Relaxed crystal structures

Ag2HgGeTe2S2 (C2), relaxed in r2SCAN+rVV10:
{"group": "C2", "cell": {"a": 13.286, "b": 5.929, "c": 5.912, "beta": 114.69}, "sites": [["Ag", "4c", 0.245, 0, 0.3191], ["Hg", "2a", 0, 0.4226, 0], ["Ge", "2b", 0, 0.9197, 0.5], ["Te", "4c", 0.139, 0.1829, 0.8427], ["S", "4c", 0.1063, 0.7268, 0.3582]]}

Ag2HgGeTe2S2 (C2), relaxed in r2SCAN+rVV10:
{"group": "I2", "cell": {"a": 5.938, "b": 11.45, "c": 6.318, "beta": 89.39}, "sites": [["Ag", "2a", 0, 0, 0], ["Ge", "2a", 0, 0.5122, 0], ["Ag", "2b", 0.5, 0.8241, 0], ["Hg", "2b", 0.5, 0.261, 0], ["Te", "4c", 0.2325, 0.142, 0.2805], ["S", "4c", 0.2729, 0.904, 0.7086]]}

AgHg2GaTe4 (I-4), relaxed in r2SCAN+rVV10:
{"group": "I-4", "cell": {"a": 6.374, "c": 12.75}, "sites": [["Hg", "2a", 0, 0, 0], ["Ga", "2b", 0, 0, 0.5], ["Hg", "2c", 0, 0.5, 0.25], ["Ag", "2d", 0, 0.5, 0.75], ["Te", "8g", 0.269, 0.2596, 0.1221]]}

Ag2HgSiTe2S2 (C2), relaxed in r2SCAN+rVV10:
{"group": "C2", "cell": {"a": 13.152, "b": 5.896, "c": 5.838, "beta": 114.46}, "sites": [["Ag", "4c", 0.2455, 0, 0.3227], ["Hg", "2a", 0, 0.4084, 0], ["Si", "2b", 0, 0.9121, 0.5], ["Te", "4c", 0.1377, 0.1711, 0.8327], ["S", "4c", 0.1009, 0.73, 0.3581]]}
